Relaxed structures: P6/mmm BaAg5(0001) on Fm-3m PtIn2(111)

4 cells of BaAg5(0001) on 7 of PtIn2(111), with [2-1-10] along [2-31]; the film is strained by +2.6% and +2.6% in the plane and −2.2% along its normal. The learned potential PET-MAD placed the film on the substrate, for up to three pairs of terminations. DFT then relaxed up to 6 Å on each side of the interface, with the rest of the substrate held and the rest of the film rigid, and the same atoms of each slab alone.

The interface (60 Ag, 12 Ba, 56 In and 28 Pt atoms), relaxed in r2SCAN+rVV10:
156
Lattice="-2.2581 11.7332 0 -9.0322 -7.8221 0 0 0 40.32" pbc="T T F"
In -9.027 -5.214 7.228
In -6.769 -1.303 7.228
In -2.253 -1.303 7.228
In -9.027 2.608 7.228
In -4.511 2.608 7.228
In -6.769 6.519 7.228
In -2.253 6.519 7.228
Pt -6.769 -3.911 8.064
Pt -9.027 0 8.064
Pt -4.511 0 8.064
Pt -11.285 3.911 8.064
Pt -6.769 3.911 8.064
Pt -2.253 3.911 8.064
Pt -4.511 7.822 8.064
In -9.027 -2.606 8.99
In -4.511 -2.606 8.99
In -6.769 1.305 8.99
In -2.253 1.305 8.99
In -9.027 5.216 8.99
In -4.511 5.216 8.99
In -2.253 9.127 8.99
In -9.029 -7.82 10.83
In -6.771 -3.909 10.83
In -9.029 0.002 10.83
In -4.513 0.002 10.83
In -6.771 3.913 10.83
In -2.255 3.913 10.83
In -4.513 7.824 10.83
Pt -9.032 -2.607 11.746
Pt -4.516 -2.607 11.746
Pt -6.774 1.304 11.746
Pt -2.258 1.304 11.746
Pt -9.032 5.215 11.746
Pt -4.516 5.215 11.746
Pt -2.258 9.126 11.746
In -9.032 -5.215 12.668
In -6.774 -1.304 12.668
In -2.258 -1.304 12.668
In -9.032 2.607 12.668
In -4.516 2.607 12.668
In -6.774 6.518 12.668
In -2.258 6.518 12.668
In -9.032 -2.607 14.512
In -4.516 -2.607 14.512
In -6.774 1.304 14.512
In -2.258 1.304 14.512
In -9.032 5.215 14.512
In -4.516 5.215 14.512
In -2.258 9.126 14.512
Pt -9.021 -5.212 15.404
Pt -2.256 -1.312 15.406
Pt -9.014 2.601 15.419
Pt -4.506 2.605 15.427
Pt -6.774 6.513 15.432
Pt -2.244 6.526 15.429
Pt -6.774 -1.306 15.452
In -11.277 3.902 16.306
In -2.247 3.914 16.341
In -6.759 -3.906 16.376
In -9.01 -0.009 16.39
In -4.519 -0.012 16.354
In -6.757 3.908 16.369
In -4.506 7.803 16.359
In -9.01 -5.153 18.128
In -2.322 -1.329 18.126
In -6.791 -1.315 18.241
In -8.983 2.561 18.157
In -4.505 2.594 18.168
In -6.797 6.514 18.188
In -2.219 6.544 18.179
Pt -0.023 0.002 19.001
Pt -4.514 -0.041 19.106
Pt -6.769 3.867 19.145
Pt -2.196 3.95 19.091
Pt -4.56 7.836 19.113
Pt -6.809 -3.915 19.151
Pt -9.017 0.034 19.188
In -2.225 1.332 19.72
In -9.074 5.156 19.73
In -4.489 5.215 19.784
In -2.319 9.184 19.752
In -4.551 -2.722 20.067
In -9.11 -2.503 20.124
In -6.616 1.33 20.074
Ag -9.421 -4.917 21.717
Ag -8.331 2.922 21.742
Ag -4.491 9.779 21.728
Ag -3.854 6.982 21.848
Ag -6.98 -3.014 21.883
Ag -5.006 -0.693 21.887
Ag -7.922 -0.256 21.898
Ag -3.078 3.907 21.859
Ag -6.177 4.756 21.904
Ag -10.467 0.909 22.187
Ag -8.898 5.913 22.242
Ag -2.664 0.919 22.273
Ba -5.414 1.956 23.935
Ba -11.145 3.879 23.865
Ba -6.652 7.746 23.936
Ba -10.035 -1.896 23.991
Ag -4.341 5.222 24.038
Ag -6.605 -1.337 24.128
Ag -3.375 8.513 24.124
Ag -7.941 -4.461 24.16
Ag -3.263 -0.877 24.172
Ag -8.693 1.412 24.15
Ag -1.969 2.736 24.155
Ag -7.745 4.37 24.167
Ag -7.198 -2.937 26.348
Ag -7.73 -0.008 26.336
Ag -10.564 0.982 26.288
Ag -2.646 0.953 26.284
Ag -3.24 3.925 26.317
Ag -6.036 4.868 26.303
Ag -8.903 5.851 26.296
Ag -3.818 6.834 26.306
Ag -9.452 -4.907 26.402
Ag -4.933 -1.002 26.353
Ag -8.291 2.913 26.408
Ag -4.345 9.758 26.387
Ag -7.75 -4.577 28.549
Ba -10.008 -1.97 28.549
Ag -6.621 -1.318 28.549
Ag -3.234 -0.667 28.549
Ag -8.879 1.289 28.549
Ba -5.492 1.941 28.549
Ag -2.105 2.593 28.549
Ba -11.137 3.896 28.549
Ag -7.75 4.548 28.549
Ag -4.363 5.2 28.549
Ba -6.621 7.807 28.549
Ag -3.234 8.459 28.549
Ag -9.443 -4.897 30.778
Ag -7.187 -2.946 30.779
Ag -4.927 -0.986 30.778
Ag -7.751 -0.014 30.777
Ag -10.572 0.969 30.778
Ag -2.671 0.965 30.779
Ag -8.316 2.921 30.779
Ag -3.235 3.897 30.777
Ag -6.056 4.88 30.778
Ag -8.88 5.852 30.777
Ag -3.8 6.832 30.779
Ag -4.364 9.763 30.777
Ag -7.752 -4.577 33.003
Ag -6.622 -1.307 32.996
Ag -3.236 -0.666 33.003
Ag -8.881 1.29 33.003
Ag -2.106 2.604 32.996
Ag -7.751 4.56 32.996
Ag -4.365 5.201 33.003
Ag -3.235 8.471 32.996
Ba -10.008 -1.965 33.074
Ba -5.492 1.946 33.074
Ba -11.137 3.901 33.074
Ba -6.621 7.813 33.074

The strained slab of P6/mmm BaAg5(0001) alone (60 Ag and 12 Ba atoms), relaxed in r2SCAN+rVV10:
72
Lattice="-2.2581 11.7332 0 -9.0322 -7.8221 0 0 0 25.6" pbc="T T F"
Ag -9.439 -4.898 7.237
Ag -7.181 -2.942 7.238
Ag -4.923 -0.986 7.237
Ag -7.747 -0.011 7.235
Ag -10.569 0.969 7.237
Ag -2.665 0.969 7.238
Ag -8.31 2.925 7.238
Ag -3.23 3.9 7.235
Ag -6.052 4.88 7.237
Ag -8.876 5.856 7.235
Ag -3.794 6.836 7.238
Ag -4.359 9.767 7.235
Ba -10.002 -1.968 9.259
Ba -5.486 1.943 9.259
Ba -11.131 3.899 9.259
Ba -6.615 7.81 9.259
Ag -7.74 -4.574 9.42
Ag -6.615 -1.311 9.42
Ag -3.224 -0.663 9.42
Ag -8.87 1.293 9.42
Ag -2.099 2.6 9.42
Ag -7.744 4.556 9.42
Ag -4.353 5.204 9.42
Ag -3.228 8.467 9.42
Ag -9.438 -4.895 11.619
Ag -7.179 -2.947 11.62
Ag -4.921 -0.984 11.619
Ag -7.741 -0.014 11.62
Ag -10.567 0.971 11.619
Ag -2.663 0.964 11.62
Ag -8.308 2.92 11.62
Ag -3.225 3.897 11.62
Ag -6.051 4.882 11.619
Ag -8.87 5.852 11.62
Ag -3.792 6.831 11.62
Ag -4.354 9.764 11.62
Ag -7.741 -4.576 13.84
Ba -9.999 -1.968 13.84
Ag -6.612 -1.317 13.84
Ag -3.224 -0.665 13.84
Ag -8.87 1.291 13.84
Ba -5.483 1.943 13.84
Ag -2.095 2.595 13.84
Ba -11.128 3.898 13.84
Ag -7.741 4.55 13.84
Ag -4.354 5.202 13.84
Ba -6.612 7.809 13.84
Ag -3.224 8.461 13.84
Ag -9.433 -4.896 16.069
Ag -7.178 -2.944 16.07
Ag -4.917 -0.984 16.069
Ag -7.741 -0.013 16.069
Ag -10.562 0.971 16.069
Ag -2.662 0.967 16.07
Ag -8.307 2.922 16.07
Ag -3.225 3.898 16.069
Ag -6.046 4.882 16.069
Ag -8.87 5.854 16.069
Ag -3.791 6.833 16.07
Ag -4.354 9.765 16.069
Ag -7.742 -4.575 18.294
Ag -6.612 -1.305 18.287
Ag -3.226 -0.664 18.294
Ag -8.871 1.291 18.294
Ag -2.096 2.606 18.287
Ag -7.741 4.562 18.287
Ag -4.355 5.202 18.294
Ag -3.225 8.473 18.287
Ba -9.998 -1.963 18.365
Ba -5.482 1.948 18.365
Ba -11.127 3.903 18.365
Ba -6.611 7.814 18.365

The interface (60 Ag, 12 Ba, 56 In and 28 Pt atoms), relaxed in r2SCAN+rVV10:
156
Lattice="-2.2581 11.7332 0 -9.0322 -7.8221 0 0 0 40.32" pbc="T T F"
In -9.027 -5.214 7.21
In -6.769 -1.303 7.21
In -2.253 -1.303 7.21
In -9.027 2.608 7.21
In -4.511 2.608 7.21
In -6.769 6.519 7.21
In -2.253 6.519 7.21
Pt -6.769 -3.911 8.045
Pt -9.027 0 8.045
Pt -4.511 0 8.045
Pt -11.285 3.911 8.045
Pt -6.769 3.911 8.045
Pt -2.253 3.911 8.045
Pt -4.511 7.822 8.045
In -9.027 -2.606 8.971
In -4.511 -2.606 8.971
In -6.769 1.305 8.971
In -2.253 1.305 8.971
In -9.027 5.216 8.971
In -4.511 5.216 8.971
In -2.253 9.127 8.971
In -9.029 -7.82 10.811
In -6.771 -3.909 10.811
In -9.029 0.002 10.811
In -4.513 0.002 10.811
In -6.771 3.913 10.811
In -2.255 3.913 10.811
In -4.513 7.824 10.811
Pt -9.032 -2.607 11.728
Pt -4.516 -2.607 11.728
Pt -6.774 1.304 11.728
Pt -2.258 1.304 11.728
Pt -9.032 5.215 11.728
Pt -4.516 5.215 11.728
Pt -2.258 9.126 11.728
In -9.032 -5.215 12.649
In -6.774 -1.304 12.649
In -2.258 -1.304 12.649
In -9.032 2.607 12.649
In -4.516 2.607 12.649
In -6.774 6.518 12.649
In -2.258 6.518 12.649
In -9.032 -2.607 14.493
In -4.516 -2.607 14.493
In -6.774 1.304 14.493
In -2.258 1.304 14.493
In -9.032 5.215 14.493
In -4.516 5.215 14.493
In -2.258 9.126 14.493
Pt -9.019 -5.222 15.417
Pt -6.77 -1.308 15.402
Pt -2.246 -1.31 15.4
Pt -9.024 2.61 15.42
Pt -4.508 2.61 15.398
Pt -6.772 6.514 15.419
Pt -2.254 6.52 15.382
In -9.017 0.005 16.339
In -4.505 -0.007 16.278
In -2.239 3.894 16.334
In -4.518 7.812 16.346
In -6.766 -3.915 16.371
In -11.28 3.898 16.372
In -6.76 3.904 16.369
In -6.744 -1.283 18.139
In -2.29 -1.284 18.138
In -4.518 2.569 18.133
In -2.259 6.519 18.086
In -8.989 -5.242 18.17
In -9.03 2.646 18.176
In -6.818 6.494 18.17
Pt -6.751 -3.886 19.149
Pt -4.518 0.001 19.057
Pt -9.078 0.073 19.104
Pt -2.171 3.905 19.093
Pt -4.58 7.748 19.114
Pt -0.039 -0.002 19.157
Pt -6.765 3.869 19.152
In -9.001 -2.485 19.731
In -4.421 5.127 19.72
In -2.389 9.081 19.737
In -6.79 1.233 19.949
In -2.301 1.362 19.937
In -9.033 5.214 19.869
In -4.457 -2.58 19.957
Ag -2.222 6.588 21.744
Ag -6.265 -3.328 21.936
Ag -8.012 -0.873 21.857
Ag -0.804 0.184 21.948
Ag -6.489 3.153 21.938
Ag -3.536 3.493 21.856
Ag -4.253 9.179 21.866
Ba -4.504 0.014 22.338
Ba -9.579 2.005 22.299
Ba -5.892 6.368 22.334
Ba -9.343 -4.356 22.358
Ag -9.025 5.299 22.467
Ag -9.61 -1.039 24.196
Ag -7.181 0.967 24.247
Ag -2.895 5.004 24.177
Ag -3.269 7.88 24.184
Ag -3.977 -2.764 24.279
Ag -6.849 -1.912 24.261
Ag -1.667 -1.035 24.271
Ag -2.359 1.858 24.278
Ag -5.002 3.017 24.269
Ag -8.535 -6.984 24.433
Ag -7.714 3.954 24.427
Ag -6.271 -4.706 24.461
Ag -5.606 -3.126 26.537
Ag -7.923 -0.606 26.474
Ag -1.196 0.653 26.532
Ag -6.698 2.57 26.523
Ag -3.337 3.329 26.474
Ag -9.019 5.232 26.526
Ag -2.251 6.541 26.462
Ag -4.485 9.11 26.48
Ba -9.021 -3.874 26.607
Ba -4.501 0.039 26.631
Ba -10.144 1.97 26.587
Ba -5.622 5.891 26.604
Ag -8.452 -6.816 28.729
Ag -6.194 -4.86 28.729
Ag -3.936 -2.904 28.729
Ag -6.759 -1.927 28.729
Ag -9.581 -0.949 28.729
Ag -1.678 -0.949 28.729
Ag -7.323 1.007 28.729
Ag -2.243 1.984 28.729
Ag -5.065 2.962 28.729
Ag -7.888 3.94 28.729
Ag -2.807 4.918 28.729
Ag -3.372 7.851 28.729
Ag -5.629 -3.224 30.928
Ag -7.884 -0.62 30.929
Ag -1.113 0.687 30.928
Ag -6.758 2.643 30.928
Ag -3.368 3.291 30.929
Ag -9.013 5.247 30.929
Ag -2.242 6.554 30.928
Ag -4.497 9.158 30.929
Ba -9.017 -3.882 31.09
Ba -4.501 0.029 31.09
Ba -10.146 1.985 31.09
Ba -5.63 5.896 31.09
Ag -8.456 -6.81 33.113
Ag -6.196 -4.855 33.111
Ag -3.94 -2.899 33.113
Ag -6.762 -1.924 33.114
Ag -9.585 -0.944 33.113
Ag -1.68 -0.944 33.111
Ag -7.325 1.011 33.111
Ag -2.246 1.987 33.114
Ag -5.069 2.967 33.113
Ag -7.892 3.942 33.114
Ag -2.809 4.922 33.111
Ag -3.375 7.854 33.114

The strained slab of P6/mmm BaAg5(0001) alone (60 Ag and 12 Ba atoms), relaxed in r2SCAN+rVV10:
72
Lattice="-2.2581 11.7332 0 -9.0322 -7.8221 0 0 0 25.6" pbc="T T F"
Ba -9.329 -4.056 7.191
Ba -9.8 1.967 7.204
Ba -5.662 6.166 7.272
Ag -6.057 -3.297 7.439
Ag -7.928 -0.965 7.434
Ba -4.499 -0.053 7.364
Ag -1.002 0.361 7.442
Ag -6.507 2.842 7.435
Ag -3.678 3.393 7.434
Ag -9.026 5.394 7.438
Ag -2.215 6.674 7.435
Ag -4.099 9.287 7.443
Ag -3.937 -2.892 9.528
Ag -7.299 0.993 9.512
Ag -2.262 1.961 9.539
Ag -8.454 -6.796 9.635
Ag -7.892 3.941 9.604
Ag -2.791 4.919 9.593
Ag -6.127 -4.875 9.7
Ag -6.678 -1.875 9.732
Ag -9.582 -0.929 9.66
Ag -1.783 -0.925 9.747
Ag -3.414 7.816 9.684
Ag -5.047 2.892 9.774
Ag -6.853 2.576 11.846
Ag -3.266 3.304 11.85
Ba -8.954 -3.84 11.852
Ag -5.556 -3.248 11.866
Ag -7.888 -0.54 11.85
Ba -4.494 0.048 11.922
Ag -1.108 0.742 11.855
Ba -10.207 1.98 11.855
Ag -9.021 5.22 11.859
Ba -5.625 5.825 11.883
Ag -2.248 6.507 11.858
Ag -4.557 9.111 11.866
Ag -8.45 -6.821 14.086
Ag -6.192 -4.865 14.086
Ag -3.934 -2.91 14.086
Ag -6.756 -1.932 14.086
Ag -9.579 -0.954 14.086
Ag -1.676 -0.954 14.086
Ag -7.321 1.001 14.086
Ag -2.24 1.979 14.086
Ag -5.063 2.957 14.086
Ag -7.886 3.935 14.086
Ag -2.805 4.912 14.086
Ag -3.369 7.846 14.086
Ag -5.627 -3.229 16.285
Ag -7.882 -0.625 16.286
Ag -1.111 0.682 16.285
Ag -6.756 2.637 16.285
Ag -3.366 3.286 16.286
Ag -9.011 5.241 16.286
Ag -2.24 6.548 16.285
Ag -4.495 9.152 16.286
Ba -9.015 -3.887 16.446
Ba -4.499 0.024 16.446
Ba -10.144 1.98 16.446
Ba -5.628 5.891 16.446
Ag -8.454 -6.816 18.47
Ag -6.194 -4.861 18.468
Ag -3.937 -2.905 18.47
Ag -6.76 -1.93 18.471
Ag -9.583 -0.949 18.47
Ag -1.677 -0.95 18.468
Ag -7.323 1.006 18.468
Ag -2.244 1.982 18.471
Ag -5.066 2.962 18.47
Ag -7.889 3.937 18.471
Ag -2.807 4.917 18.468
Ag -3.373 7.848 18.471
